Relaxed structures: Pm-3m PdCu3(110) on R-3m RbYS2(10-14)

6 cells of PdCu3(110) on 3 of RbYS2(10-14), with [1-12] along [20-2-1]; the film is strained by −0.5% and −4.4% in the plane and +2.5% along its normal. The learned potential PET-MAD placed the film on the substrate, for up to three pairs of terminations. DFT then relaxed up to 6 Å on each side of the interface, with the rest of the substrate held and the rest of the film rigid, and the same atoms of each slab alone.

The interface (90 Cu, 30 Pd, 21 Rb, 42 S and 21 Y atoms), relaxed in r2SCAN+rVV10:
204
Lattice="0 8.9362 0 -12.1425 0 0 0 0 46.08" pbc="T T F"
Rb -12.137 6.787 6.931
Rb -8.089 6.787 6.931
Rb -4.042 6.787 6.931
S -10.117 0.532 6.972
S -6.069 0.532 6.972
S -2.022 0.532 6.972
Y -8.095 2.256 7.407
Y -4.048 2.256 7.407
Y 0 2.256 7.407
S -10.117 4.167 7.396
S -6.07 4.167 7.396
S -2.022 4.167 7.396
S -8.094 2.355 10.046
S -4.047 2.355 10.046
S 0 2.355 10.046
Rb -10.117 8.656 10.147
Rb -6.069 8.656 10.147
Rb -2.022 8.656 10.147
Y -10.12 4.265 10.155
Y -6.072 4.265 10.155
Y -2.024 4.265 10.155
S -8.095 6.103 10.368
S -4.048 6.103 10.368
S 0 6.103 10.368
S -10.119 4.202 12.936
S -6.071 4.202 12.936
S -2.024 4.202 12.936
Rb -8.095 1.603 13.16
Rb -4.047 1.603 13.16
Rb 0 1.603 13.16
Y -8.095 6.071 13.16
Y -4.047 6.071 13.16
Y 0 6.071 13.16
S -10.119 7.941 13.383
S -6.071 7.941 13.383
S -2.024 7.941 13.383
S -8.095 6.035 15.923
S -4.047 6.035 15.923
S 0 6.035 15.923
Rb -10.119 3.437 16.147
Rb -6.071 3.437 16.147
Rb -2.024 3.437 16.147
Y -10.119 7.905 16.147
Y -6.071 7.905 16.147
Y -2.024 7.905 16.147
S -8.095 0.838 16.371
S -4.047 0.838 16.371
S 0 0.838 16.371
S -10.119 7.868 18.911
S -6.071 7.868 18.911
S -2.024 7.868 18.911
Y -8.095 0.802 19.135
Y -4.047 0.802 19.135
Y 0 0.802 19.135
Rb -8.095 5.27 19.135
Rb -4.047 5.27 19.135
Rb 0 5.27 19.135
S -10.119 2.671 19.358
S -6.071 2.671 19.358
S -2.024 2.671 19.358
S -8.1 0.745 21.866
S -4.053 0.748 21.875
S -0.001 0.758 21.867
Y -10.093 2.621 22.136
Y -6.092 2.63 22.096
Y -2.041 2.594 22.109
Rb -10.11 7.068 22.143
Rb -2.034 7.082 22.122
Rb -6.085 7.074 22.201
S -4.041 4.476 22.35
S -0.013 4.469 22.314
S -8.104 4.488 22.414
S -6.078 2.504 24.787
Rb -12.124 0.003 24.904
S -10.112 2.517 24.928
S -2.036 2.51 24.986
Y -0.034 4.414 25.022
Rb -4.052 8.779 24.972
Rb -8.181 8.892 24.97
Y -4.019 4.369 25.09
Y -8.108 4.378 25.239
S -10.114 6.213 25.391
S -2.05 6.297 25.386
S -6.102 6.212 25.489
Cu -6.466 2.461 26.974
Pd -3.037 1.937 27.292
Pd -9.121 2.032 27.29
Pd -6.947 7.684 27.41
Pd -5.287 4.808 27.479
Pd -11.114 4.877 27.473
Cu -3.062 6.221 27.473
Cu -9.167 6.431 27.486
Pd -1.04 7.729 27.454
Cu -1.006 3.331 27.577
Cu -11.09 0.403 27.677
Cu -5.097 0.449 27.686
Cu -1.043 1.074 28.733
Cu -9.076 4.119 28.74
Cu -9.066 8.576 28.739
Cu -3.046 8.581 28.735
Cu -7.168 1.057 28.772
Cu -11.124 2.641 28.777
Cu -4.98 2.616 28.841
Cu -3.094 4.099 28.756
Cu -1.004 5.543 28.815
Cu -11.176 7.105 28.831
Cu -5.031 7.058 28.826
Cu -7.153 5.62 28.858
Cu -3.026 1.822 30.044
Cu -9.124 1.879 30.02
Pd -7.076 3.325 29.989
Pd -11.138 0.387 30.14
Pd -1.032 3.325 30.104
Cu -11.136 4.816 30.105
Cu -5.075 4.837 30.103
Pd -9.15 6.348 30.095
Pd -3.035 6.322 30.085
Cu -7.101 7.819 30.083
Cu -1.033 7.835 30.082
Pd -5.075 0.362 30.158
Cu -7.114 1.129 31.416
Cu -1.029 1.111 31.431
Cu -11.141 2.606 31.433
Cu -5.082 2.607 31.43
Cu -9.102 4.077 31.392
Cu -3.05 4.083 31.412
Cu -7.106 5.562 31.418
Cu -1.029 5.575 31.423
Cu -11.151 7.069 31.435
Cu -5.073 7.052 31.43
Cu -3.045 8.547 31.426
Cu -9.115 8.565 31.422
Cu -11.146 0.363 32.736
Cu -5.075 0.363 32.736
Pd -9.122 1.853 32.736
Pd -3.051 1.853 32.736
Cu -7.098 3.342 32.736
Cu -1.027 3.342 32.736
Pd -11.146 4.832 32.736
Pd -5.075 4.832 32.736
Cu -9.122 6.321 32.736
Cu -3.051 6.321 32.736
Pd -7.098 7.81 32.736
Pd -1.027 7.81 32.736
Cu -7.098 1.108 34.063
Cu -1.027 1.108 34.063
Cu -11.146 2.598 34.063
Cu -5.075 2.598 34.063
Cu -9.122 4.087 34.063
Cu -3.051 4.087 34.063
Cu -7.098 5.576 34.063
Cu -1.027 5.576 34.063
Cu -11.146 7.066 34.063
Cu -5.075 7.066 34.063
Cu -9.122 8.555 34.063
Cu -3.051 8.555 34.063
Pd -11.144 0.364 35.359
Pd -5.073 0.364 35.359
Cu -9.121 1.854 35.363
Cu -3.05 1.854 35.363
Pd -7.097 3.343 35.359
Pd -1.026 3.343 35.359
Cu -11.145 4.833 35.363
Cu -5.074 4.833 35.363
Pd -9.12 6.322 35.359
Pd -3.049 6.322 35.359
Cu -7.097 7.811 35.363
Cu -1.026 7.811 35.363
Cu -7.102 1.109 36.668
Cu -1.03 1.109 36.668
Cu -11.141 2.599 36.669
Cu -5.07 2.599 36.669
Cu -9.126 4.088 36.668
Cu -3.054 4.088 36.668
Cu -7.093 5.578 36.669
Cu -1.022 5.578 36.669
Cu -11.149 7.067 36.668
Cu -5.078 7.067 36.668
Cu -9.117 8.557 36.669
Cu -3.046 8.557 36.669
Cu -11.144 0.366 38.008
Cu -5.073 0.366 38.008
Pd -9.121 1.855 38.031
Pd -3.049 1.855 38.031
Cu -7.097 3.345 38.008
Cu -1.026 3.345 38.008
Pd -11.144 4.834 38.031
Pd -5.073 4.834 38.031
Cu -9.12 6.324 38.008
Cu -3.049 6.324 38.008
Pd -7.097 7.813 38.031
Pd -1.026 7.813 38.031
Cu -7.053 1.124 39.206
Cu -0.982 1.124 39.206
Cu -11.188 2.587 39.206
Cu -5.117 2.587 39.206
Cu -9.077 4.103 39.206
Cu -3.005 4.103 39.206
Cu -7.141 5.565 39.206
Cu -1.07 5.565 39.206
Cu -11.101 7.081 39.206
Cu -5.029 7.081 39.206
Cu -9.165 8.544 39.206
Cu -3.093 8.544 39.206

The strained slab of Pm-3m PdCu3(110) alone (90 Cu and 30 Pd atoms), relaxed in r2SCAN+rVV10:
120
Lattice="0 8.9362 0 -12.1425 0 0 0 0 25.6" pbc="T T F"
Pd -9.126 1.836 6.919
Pd -3.055 1.836 6.919
Pd -11.149 4.814 6.919
Pd -5.078 4.814 6.919
Pd -7.102 7.793 6.919
Pd -1.031 7.793 6.919
Cu -11.15 0.347 7.05
Cu -5.079 0.347 7.05
Cu -7.102 3.325 7.05
Cu -9.126 6.304 7.05
Cu -3.054 6.304 7.05
Cu -1.03 3.325 7.05
Cu -7.113 1.086 8.233
Cu -1.042 1.086 8.233
Cu -11.138 2.585 8.234
Cu -5.067 2.585 8.234
Cu -9.136 4.065 8.233
Cu -3.065 4.065 8.233
Cu -7.091 5.564 8.233
Cu -1.02 5.564 8.233
Cu -11.161 7.044 8.233
Cu -5.089 7.044 8.233
Cu -9.115 8.543 8.233
Cu -3.044 8.543 8.233
Cu -9.126 1.835 9.531
Cu -3.054 1.835 9.531
Cu -11.149 4.814 9.531
Cu -5.079 4.815 9.531
Cu -7.102 7.793 9.53
Cu -1.031 7.793 9.531
Pd -11.149 0.346 9.58
Pd -5.078 0.346 9.579
Pd -7.102 3.325 9.58
Pd -1.031 3.325 9.58
Pd -9.126 6.304 9.58
Pd -3.055 6.304 9.579
Cu -7.105 1.089 10.885
Cu -1.034 1.089 10.885
Cu -11.147 2.581 10.885
Cu -5.075 2.581 10.885
Cu -9.129 4.068 10.885
Cu -3.058 4.068 10.885
Cu -7.099 5.56 10.885
Cu -1.028 5.56 10.885
Cu -11.153 7.046 10.885
Cu -5.081 7.046 10.885
Cu -9.123 8.539 10.885
Cu -3.052 8.539 10.885
Cu -11.15 0.346 12.193
Cu -5.078 0.346 12.193
Pd -9.126 1.835 12.193
Pd -3.055 1.835 12.193
Cu -7.102 3.324 12.193
Cu -1.031 3.324 12.193
Pd -11.15 4.814 12.193
Pd -5.078 4.814 12.193
Cu -9.126 6.303 12.193
Cu -3.055 6.303 12.193
Pd -7.102 7.793 12.193
Pd -1.031 7.793 12.193
Cu -7.102 1.09 13.521
Cu -1.031 1.09 13.521
Cu -11.15 2.58 13.521
Cu -5.078 2.58 13.521
Cu -9.126 4.069 13.521
Cu -3.055 4.069 13.521
Cu -7.102 5.558 13.521
Cu -1.031 5.558 13.521
Cu -11.15 7.048 13.521
Cu -5.078 7.048 13.521
Cu -9.126 8.537 13.521
Cu -3.055 8.537 13.521
Pd -11.148 0.346 14.817
Pd -5.077 0.346 14.817
Cu -9.125 1.836 14.821
Cu -3.054 1.836 14.821
Pd -7.101 3.325 14.817
Pd -1.029 3.325 14.817
Cu -11.149 4.815 14.821
Cu -5.077 4.815 14.821
Pd -9.124 6.304 14.817
Pd -3.053 6.304 14.817
Cu -7.101 7.793 14.821
Cu -1.03 7.793 14.821
Cu -7.105 1.092 16.126
Cu -1.034 1.092 16.126
Cu -11.145 2.581 16.127
Cu -5.074 2.581 16.127
Cu -9.129 4.07 16.126
Cu -3.058 4.07 16.126
Cu -7.097 5.56 16.127
Cu -1.026 5.56 16.127
Cu -11.153 7.049 16.126
Cu -5.082 7.049 16.126
Cu -9.121 8.539 16.127
Cu -3.05 8.539 16.127
Cu -11.148 0.348 17.466
Cu -5.077 0.348 17.466
Pd -9.124 1.837 17.488
Pd -3.053 1.837 17.488
Cu -7.101 3.327 17.466
Cu -1.029 3.327 17.466
Pd -11.148 4.816 17.488
Pd -5.077 4.816 17.488
Cu -9.124 6.306 17.466
Cu -3.053 6.306 17.466
Pd -7.101 7.795 17.488
Pd -1.029 7.795 17.488
Cu -7.057 1.106 18.663
Cu -0.985 1.106 18.663
Cu -11.192 2.569 18.664
Cu -5.121 2.569 18.664
Cu -9.081 4.085 18.663
Cu -3.009 4.085 18.663
Cu -7.145 5.547 18.664
Cu -1.073 5.547 18.664
Cu -11.104 7.064 18.663
Cu -5.033 7.064 18.663
Cu -9.168 8.526 18.664
Cu -3.097 8.526 18.664

The interface (90 Cu, 30 Pd, 21 Rb, 42 S and 21 Y atoms), relaxed in r2SCAN+rVV10:
204
Lattice="0 8.9362 0 -12.1425 0 0 0 0 46.08" pbc="T T F"
S -10.117 0.532 6.927
S -6.069 0.532 6.927
S -2.022 0.532 6.927
Rb -12.137 6.787 6.886
Rb -8.089 6.787 6.886
Rb -4.042 6.787 6.886
Y -8.095 2.256 7.362
Y -4.048 2.256 7.362
Y 0 2.256 7.362
S -10.117 4.167 7.351
S -6.07 4.167 7.351
S -2.022 4.167 7.351
S -8.094 2.355 10.001
S -4.047 2.355 10.001
S 0 2.355 10.001
Y -10.12 4.265 10.11
Y -6.072 4.265 10.11
Y -2.024 4.265 10.11
Rb -10.117 8.656 10.102
Rb -6.069 8.656 10.102
Rb -2.022 8.656 10.102
S -8.095 6.103 10.323
S -4.048 6.103 10.323
S 0 6.103 10.323
S -10.119 4.202 12.89
S -6.071 4.202 12.89
S -2.024 4.202 12.89
Rb -8.095 1.603 13.114
Rb -4.047 1.603 13.114
Rb 0 1.603 13.114
Y -8.095 6.071 13.114
Y -4.047 6.071 13.114
Y 0 6.071 13.114
S -10.119 7.941 13.338
S -6.071 7.941 13.338
S -2.024 7.941 13.338
S -8.095 6.035 15.878
S -4.047 6.035 15.878
S 0 6.035 15.878
Rb -10.119 3.437 16.102
Rb -6.071 3.437 16.102
Rb -2.024 3.437 16.102
Y -10.119 7.905 16.102
Y -6.071 7.905 16.102
Y -2.024 7.905 16.102
S -8.095 0.838 16.325
S -4.047 0.838 16.325
S 0 0.838 16.325
S -10.119 7.868 18.866
S -6.071 7.868 18.866
S -2.024 7.868 18.866
Y -8.095 0.802 19.089
Y -4.047 0.802 19.089
Y 0 0.802 19.089
Rb -8.095 5.27 19.089
Rb -4.047 5.27 19.089
Rb 0 5.27 19.089
S -10.119 2.671 19.313
S -6.071 2.671 19.313
S -2.024 2.671 19.313
S -12.136 0.76 21.831
S -8.076 0.767 21.834
S -4.048 0.767 21.827
Rb -2.001 7.099 22.028
Y -10.116 2.633 22.067
Y -6.058 2.634 22.067
Y -2.01 2.621 22.062
Rb -10.124 7.094 22.143
Rb -6.07 7.103 22.087
S -12.14 4.488 22.273
S -8.07 4.501 22.328
S -4.045 4.506 22.278
S -2.041 2.549 24.831
S -10.122 2.565 24.776
Rb -4.054 0.018 24.92
S -5.997 2.603 24.899
Rb -8.099 8.874 24.936
Rb 0.001 0.057 25.012
Y -0.008 4.422 25.019
Y -4.018 4.534 25.004
Y -8.074 4.332 25.066
S -1.958 6.302 25.133
S -6.15 6.353 25.4
S -10.161 6.212 25.459
Cu -1.66 1.92 27.087
Cu -5.513 2.945 27.266
Cu -1.521 5.967 27.329
Cu -9.724 4.741 27.361
Cu -7.486 6.097 27.394
Cu -11.443 7.279 27.402
Cu -5.495 7.435 27.409
Cu -11.516 3.059 27.517
Cu -7.587 1.51 27.597
Cu -9.518 0.055 27.664
Cu -3.587 4.419 27.699
Cu -3.233 0.12 27.75
Pd -7.624 3.821 28.546
Pd -11.686 0.774 28.573
Pd -5.476 0.737 28.682
Cu -9.596 2.293 28.732
Pd -1.443 3.775 28.744
Cu -5.548 5.222 28.741
Cu -1.344 8.064 28.699
Cu -7.493 8.237 28.746
Cu -3.518 2.287 28.757
Cu -11.627 5.265 28.767
Pd -3.493 6.725 28.762
Pd -9.491 6.751 28.85
Cu -5.561 3.026 29.945
Cu -1.517 1.469 29.953
Cu -9.579 4.473 30.026
Cu -5.525 7.456 30.048
Cu -9.615 0.079 30.088
Cu -7.536 1.546 30.051
Cu -11.605 2.957 30.063
Cu -3.474 4.499 30.136
Cu -7.514 5.951 30.064
Cu -1.472 5.978 30.068
Cu -11.563 7.486 30.063
Cu -3.516 8.932 30.137
Cu -11.62 0.788 31.364
Cu -5.541 0.78 31.378
Pd -9.57 2.268 31.399
Pd -3.515 2.254 31.38
Cu -7.542 3.742 31.353
Cu -1.47 3.716 31.396
Pd -11.59 5.224 31.391
Pd -5.523 5.221 31.396
Cu -9.57 6.712 31.425
Cu -3.5 6.722 31.411
Pd -7.557 8.216 31.381
Pd -1.468 8.209 31.386
Cu -9.574 0.019 32.703
Cu -3.503 0.019 32.703
Cu -7.55 1.508 32.703
Cu -1.479 1.508 32.703
Cu -11.598 2.997 32.703
Cu -5.527 2.997 32.703
Cu -9.574 4.487 32.703
Cu -3.503 4.487 32.703
Cu -7.55 5.976 32.703
Cu -1.479 5.976 32.703
Cu -11.598 7.465 32.703
Cu -5.527 7.465 32.703
Pd -11.598 0.763 34.031
Pd -5.527 0.763 34.031
Cu -9.574 2.253 34.031
Cu -3.503 2.253 34.031
Pd -7.55 3.742 34.031
Pd -1.479 3.742 34.031
Cu -11.598 5.231 34.031
Cu -5.527 5.231 34.031
Pd -9.574 6.721 34.031
Pd -3.503 6.721 34.031
Cu -7.55 8.21 34.031
Cu -1.479 8.21 34.031
Cu -9.574 0.019 35.326
Cu -3.503 0.019 35.326
Cu -7.549 1.51 35.33
Cu -1.478 1.51 35.33
Cu -11.598 2.998 35.326
Cu -5.527 2.998 35.326
Cu -9.573 4.488 35.33
Cu -3.502 4.488 35.33
Cu -7.55 5.977 35.326
Cu -1.479 5.977 35.326
Cu -11.597 7.467 35.33
Cu -5.525 7.467 35.33
Pd -9.574 2.252 36.63
Pd -3.503 2.252 36.63
Pd -11.598 5.231 36.63
Pd -5.527 5.231 36.63
Pd -7.55 8.21 36.63
Pd -1.479 8.21 36.63
Cu -11.598 0.762 36.652
Cu -5.527 0.762 36.652
Cu -7.55 3.741 36.652
Cu -1.479 3.741 36.652
Cu -9.574 6.72 36.652
Cu -3.503 6.72 36.652
Cu -9.582 0.019 37.979
Cu -3.511 0.019 37.979
Cu -7.541 1.51 37.976
Cu -1.469 1.51 37.976
Cu -11.606 2.998 37.979
Cu -5.535 2.998 37.979
Cu -9.564 4.489 37.976
Cu -3.493 4.489 37.976
Cu -7.558 5.976 37.979
Cu -1.487 5.976 37.979
Cu -11.588 7.468 37.976
Cu -5.517 7.468 37.976
Cu -9.574 2.253 39.169
Cu -3.502 2.253 39.169
Cu -11.597 5.232 39.169
Cu -5.526 5.232 39.169
Cu -7.55 8.211 39.169
Cu -1.479 8.211 39.169
Pd -11.599 0.766 39.278
Pd -5.528 0.766 39.278
Pd -7.551 3.744 39.278
Pd -1.48 3.744 39.278
Pd -9.575 6.723 39.278
Pd -3.504 6.723 39.278

The strained slab of Pm-3m PdCu3(110) alone (90 Cu and 30 Pd atoms), relaxed in r2SCAN+rVV10:
120
Lattice="0 8.9362 0 -12.1425 0 0 0 0 25.6" pbc="T T F"
Cu -9.52 0.041 6.909
Cu -3.449 0.041 6.909
Cu -7.585 1.501 6.909
Cu -1.514 1.501 6.909
Cu -11.544 3.02 6.909
Cu -5.473 3.02 6.909
Cu -9.609 4.48 6.909
Cu -3.538 4.48 6.909
Cu -7.497 5.999 6.909
Cu -1.425 5.999 6.909
Cu -11.633 7.459 6.909
Cu -5.561 7.459 6.909
Pd -11.588 0.771 8.098
Pd -5.517 0.771 8.098
Cu -9.565 2.261 8.108
Cu -3.493 2.261 8.108
Pd -7.541 3.75 8.098
Pd -1.47 3.75 8.098
Cu -11.588 5.239 8.108
Cu -5.517 5.239 8.108
Pd -9.565 6.729 8.098
Pd -3.493 6.729 8.098
Cu -7.541 8.218 8.108
Cu -1.47 8.218 8.108
Cu -9.568 0.025 9.447
Cu -3.497 0.025 9.447
Cu -7.538 1.516 9.447
Cu -1.466 1.516 9.447
Cu -11.592 3.004 9.447
Cu -5.521 3.004 9.447
Cu -9.562 4.495 9.447
Cu -3.49 4.495 9.447
Cu -7.545 5.983 9.447
Cu -1.474 5.983 9.447
Cu -11.585 7.474 9.447
Cu -5.514 7.474 9.447
Cu -11.589 0.77 10.77
Cu -5.518 0.77 10.77
Pd -9.565 2.26 10.772
Pd -3.494 2.26 10.772
Cu -7.542 3.749 10.77
Cu -1.47 3.749 10.77
Pd -11.589 5.239 10.772
Pd -5.518 5.239 10.772
Cu -9.565 6.728 10.77
Cu -3.494 6.728 10.77
Pd -7.542 8.217 10.772
Pd -1.47 8.217 10.772
Cu -9.566 0.025 12.084
Cu -3.494 0.025 12.084
Cu -7.542 1.514 12.084
Cu -1.471 1.514 12.084
Cu -11.589 3.004 12.084
Cu -5.518 3.004 12.084
Cu -9.566 4.493 12.084
Cu -3.494 4.493 12.084
Cu -7.542 5.983 12.084
Cu -1.471 5.983 12.084
Cu -11.589 7.472 12.084
Cu -5.518 7.472 12.084
Pd -11.589 0.77 13.412
Pd -5.518 0.77 13.412
Cu -9.566 2.259 13.412
Cu -3.494 2.259 13.412
Pd -7.542 3.748 13.412
Pd -1.471 3.748 13.412
Cu -11.589 5.238 13.412
Cu -5.518 5.238 13.412
Pd -9.566 6.727 13.412
Pd -3.494 6.727 13.412
Cu -7.542 8.217 13.412
Cu -1.471 8.217 13.412
Cu -9.566 0.026 14.706
Cu -3.495 0.026 14.706
Cu -7.541 1.516 14.71
Cu -1.469 1.516 14.71
Cu -11.59 3.005 14.706
Cu -5.518 3.005 14.706
Cu -9.564 4.495 14.71
Cu -3.493 4.495 14.71
Cu -7.542 5.983 14.706
Cu -1.471 5.983 14.706
Cu -11.588 7.473 14.71
Cu -5.517 7.473 14.71
Cu -11.589 0.769 16.032
Cu -5.518 0.769 16.032
Pd -9.566 2.259 16.01
Pd -3.494 2.259 16.01
Cu -7.542 3.748 16.032
Cu -1.471 3.748 16.032
Pd -11.589 5.238 16.01
Pd -5.518 5.238 16.01
Cu -9.566 6.726 16.032
Cu -3.494 6.726 16.032
Pd -7.542 8.216 16.01
Pd -1.471 8.216 16.01
Cu -9.574 0.025 17.36
Cu -3.502 0.025 17.36
Cu -7.532 1.517 17.356
Cu -1.461 1.517 17.356
Cu -11.597 3.004 17.36
Cu -5.526 3.004 17.36
Cu -9.556 4.495 17.356
Cu -3.485 4.495 17.356
Cu -7.55 5.983 17.36
Cu -1.479 5.983 17.36
Cu -11.58 7.474 17.356
Cu -5.508 7.474 17.356
Cu -9.565 2.26 18.549
Cu -3.494 2.26 18.549
Cu -11.589 5.239 18.549
Cu -5.518 5.239 18.549
Cu -7.542 8.217 18.549
Cu -1.47 8.217 18.549
Pd -11.59 0.772 18.659
Pd -5.519 0.772 18.659
Pd -7.543 3.751 18.659
Pd -1.472 3.751 18.659
Pd -9.567 6.73 18.659
Pd -3.495 6.73 18.659
